Relaxed structures from a DFT study of C2H5 adsorbed on Co(0001)

They can include metastable forms and reference structures, such as a clean host or a free molecule. Learned potentials proposed many of the starting structures, and made any amorphous part.

A slab (C2Co64H5, net moment 104 μB), relaxed in rev-vdW-DF2 with the first 32 atoms held:
71
Lattice="9.913 0 0 -4.9565 8.5849 0 0 0 22.5" pbc="T T F"
Co 0 1.431 6
Co 2.478 1.431 6
Co 4.957 1.431 6
Co 7.435 1.431 6
Co -1.239 3.577 6
Co 1.239 3.577 6
Co 3.717 3.577 6
Co 6.196 3.577 6
Co -2.478 5.723 6
Co 0 5.723 6
Co 2.478 5.723 6
Co 4.957 5.723 6
Co -3.717 7.87 6
Co -1.239 7.87 6
Co 1.239 7.87 6
Co 3.717 7.87 6
Co 1.239 0.715 8.001
Co 3.717 0.715 8.001
Co 6.196 0.715 8.001
Co 8.674 0.715 8.001
Co 0 2.862 8.001
Co 2.478 2.862 8.001
Co 4.957 2.862 8.001
Co 7.435 2.862 8.001
Co -1.239 5.008 8.001
Co 1.239 5.008 8.001
Co 3.717 5.008 8.001
Co 6.196 5.008 8.001
Co -2.478 7.154 8.001
Co 0 7.154 8.001
Co 2.478 7.154 8.001
Co 4.957 7.154 8.001
Co 0.009 1.426 10.031
Co 2.485 1.427 10.034
Co 4.971 1.424 10.039
Co 7.435 1.423 10.044
Co -1.23 3.572 10.037
Co 1.248 3.573 10.031
Co 3.726 3.571 10.036
Co 6.206 3.573 10.034
Co -2.469 5.717 10.034
Co 0.008 5.728 10.045
Co 4.968 5.717 10.028
Co -3.707 7.866 10.036
Co -1.225 7.861 10.039
Co 2.486 5.734 10.057
Co 1.253 7.862 10.068
Co 3.713 7.858 10.057
Co 1.244 0.71 11.978
Co 3.695 0.729 11.953
Co 6.207 0.73 12.023
Co 8.71 0.734 11.961
Co 0.005 2.859 11.977
Co 2.486 2.861 11.978
Co 4.966 2.861 11.97
Co 7.443 2.863 11.973
Co -1.236 5.001 11.973
Co 1.242 4.968 11.961
Co 3.734 4.992 11.96
Co 6.205 5.003 11.976
Co -2.472 7.147 11.97
Co -0.006 7.138 12.024
Co 4.98 7.148 11.96
Co 2.486 7.15 12.123
C 1.16 7.92 13.645
H 3.118 6.779 13.846
H 6.009 0.422 13.932
H 0.168 7.467 13.935
C 2.283 7.278 14.458
H 1.909 6.459 15.088
H 2.82 8.019 15.065

A slab (C2Co64H5, net moment 103.7 μB), relaxed in rev-vdW-DF2 with the first 32 atoms held:
71
Lattice="9.913 0 0 -4.9565 8.5849 0 0 0 22.5" pbc="T T F"
Co 0 1.431 6
Co 2.478 1.431 6
Co 4.957 1.431 6
Co 7.435 1.431 6
Co -1.239 3.577 6
Co 1.239 3.577 6
Co 3.717 3.577 6
Co 6.196 3.577 6
Co -2.478 5.723 6
Co 0 5.723 6
Co 2.478 5.723 6
Co 4.957 5.723 6
Co -3.717 7.87 6
Co -1.239 7.87 6
Co 1.239 7.87 6
Co 3.717 7.87 6
Co 1.239 0.715 8.001
Co 3.717 0.715 8.001
Co 6.196 0.715 8.001
Co 8.674 0.715 8.001
Co 0 2.862 8.001
Co 2.478 2.862 8.001
Co 4.957 2.862 8.001
Co 7.435 2.862 8.001
Co -1.239 5.008 8.001
Co 1.239 5.008 8.001
Co 3.717 5.008 8.001
Co 6.196 5.008 8.001
Co -2.478 7.154 8.001
Co 0 7.154 8.001
Co 2.478 7.154 8.001
Co 4.957 7.154 8.001
Co 0.008 1.433 10.045
Co 2.485 1.421 10.032
Co 4.964 1.425 10.038
Co 7.444 1.422 10.032
Co 3.726 3.573 10.029
Co 6.202 3.575 10.032
Co -2.466 5.715 10.047
Co 2.48 5.714 10.039
Co 4.963 5.719 10.039
Co -3.712 7.862 10.039
Co -1.235 7.864 10.033
Co 1.248 7.863 10.029
Co 3.725 7.863 10.039
Co -1.227 3.574 10.057
Co 1.242 3.575 10.058
Co 0.009 5.712 10.058
Co 1.25 0.705 11.977
Co 3.724 0.712 11.978
Co 6.202 0.709 11.975
Co 8.676 0.707 11.975
Co 0.018 2.849 12.029
Co 2.513 2.842 11.963
Co 7.41 2.84 11.957
Co 4.96 2.858 11.977
Co -1.235 5.02 12.028
Co 1.215 4.986 12.044
Co 3.717 5.001 11.97
Co 6.196 5.004 11.976
Co 2.479 7.145 11.969
Co 4.958 7.149 11.982
Co -2.476 7.158 11.978
Co 0.008 7.182 11.963
C 0.013 4.292 13.659
H -0.139 3.185 13.883
H -1.021 4.722 13.878
H 1.935 4.371 14.729
H 1.054 5.916 14.723
C 0.935 4.824 14.777
H 0.502 4.582 15.764

A slab (C2Co64H5, net moment 103.9 μB), relaxed in rev-vdW-DF2 with the first 32 atoms held:
71
Lattice="9.913 0 0 -4.9565 8.5849 0 0 0 22.5" pbc="T T F"
Co 0 1.431 6
Co 2.478 1.431 6
Co 4.957 1.431 6
Co 7.435 1.431 6
Co -1.239 3.577 6
Co 1.239 3.577 6
Co 3.717 3.577 6
Co 6.196 3.577 6
Co -2.478 5.723 6
Co 0 5.723 6
Co 2.478 5.723 6
Co 4.957 5.723 6
Co -3.717 7.87 6
Co -1.239 7.87 6
Co 1.239 7.87 6
Co 3.717 7.87 6
Co 1.239 0.715 8.001
Co 3.717 0.715 8.001
Co 6.196 0.715 8.001
Co 8.674 0.715 8.001
Co 0 2.862 8.001
Co 2.478 2.862 8.001
Co 4.957 2.862 8.001
Co 7.435 2.862 8.001
Co -1.239 5.008 8.001
Co 1.239 5.008 8.001
Co 3.717 5.008 8.001
Co 6.196 5.008 8.001
Co -2.478 7.154 8.001
Co 0 7.154 8.001
Co 2.478 7.154 8.001
Co 4.957 7.154 8.001
Co 2.48 1.422 10.046
Co 4.966 1.425 10.037
Co 7.448 1.42 10.043
Co -1.223 3.57 10.043
Co 1.241 3.568 10.046
Co 3.727 3.572 10.035
Co 6.204 3.572 10.035
Co -2.469 5.717 10.037
Co 0.009 5.719 10.037
Co 2.488 5.717 10.038
Co 4.965 5.717 10.035
Co -3.709 7.871 10.046
Co -1.229 7.863 10.033
Co 1.247 7.863 10.037
Co 3.726 7.871 10.046
Co 0.008 1.425 10.06
Co 1.229 0.719 12.05
Co 3.72 0.709 11.969
Co 6.199 0.709 11.974
Co 8.677 0.692 12.03
Co 0.022 2.868 12.031
Co 2.512 2.868 11.967
Co 4.962 2.854 11.981
Co 7.416 2.872 11.957
Co -1.232 5.006 11.975
Co 1.246 5.009 11.975
Co 3.722 5.004 11.981
Co 6.205 5.006 11.981
Co 2.48 7.146 11.975
Co 4.967 7.121 11.966
Co -2.472 7.153 11.969
Co 0.005 7.151 11.979
C 0.004 1.417 13.662
H 8.882 0.998 13.882
H -0.133 2.525 13.888
H 1.936 1.297 14.711
H -3.939 8.359 14.716
C 0.925 0.869 14.772
H 0.51 1.123 15.763

A slab (C2Co64H5, net moment 103.8 μB), relaxed in rev-vdW-DF2 with the first 32 atoms held:
71
Lattice="9.913 0 0 -4.9565 8.5849 0 0 0 22.5" pbc="T T F"
Co 0 1.431 6
Co 2.478 1.431 6
Co 4.957 1.431 6
Co 7.435 1.431 6
Co -1.239 3.577 6
Co 1.239 3.577 6
Co 3.717 3.577 6
Co 6.196 3.577 6
Co -2.478 5.723 6
Co 0 5.723 6
Co 2.478 5.723 6
Co 4.957 5.723 6
Co -3.717 7.87 6
Co -1.239 7.87 6
Co 1.239 7.87 6
Co 3.717 7.87 6
Co 1.239 0.715 8.001
Co 3.717 0.715 8.001
Co 6.196 0.715 8.001
Co 8.674 0.715 8.001
Co 0 2.862 8.001
Co 2.478 2.862 8.001
Co 4.957 2.862 8.001
Co 7.435 2.862 8.001
Co -1.239 5.008 8.001
Co 1.239 5.008 8.001
Co 3.717 5.008 8.001
Co 6.196 5.008 8.001
Co -2.478 7.154 8.001
Co 0 7.154 8.001
Co 2.478 7.154 8.001
Co 4.957 7.154 8.001
Co 0.008 1.426 10.039
Co 2.484 1.425 10.036
Co 4.966 1.425 10.027
Co 7.446 1.425 10.03
Co -1.228 3.57 10.03
Co 1.246 3.579 10.042
Co 3.726 3.567 10.027
Co 6.204 3.572 10.035
Co -2.468 5.718 10.027
Co 4.969 5.721 10.027
Co -3.709 7.867 10.036
Co 3.719 7.863 10.042
Co 0.015 5.73 10.07
Co 2.484 5.72 10.054
Co -1.22 7.859 10.053
Co 1.241 7.854 10.07
Co 1.243 0.713 11.981
Co 3.716 0.727 11.962
Co 8.681 0.717 11.975
Co 6.207 0.753 11.958
Co 0.002 2.855 11.975
Co 2.487 2.857 11.97
Co 4.963 2.857 11.974
Co 7.441 2.858 11.976
Co -1.266 4.979 11.958
Co 1.247 4.993 12.025
Co 3.76 4.984 11.951
Co 6.203 5.004 11.974
Co -2.489 7.15 11.962
Co 4.965 7.149 11.97
Co 2.495 7.154 12.025
Co 0.008 7.15 12.116
C 1.319 6.393 13.645
H -0.644 7.528 13.842
H 1.42 5.307 13.937
H 2.31 6.848 13.937
C 0.195 7.042 14.456
H -0.338 6.304 15.073
H 0.567 7.87 15.075
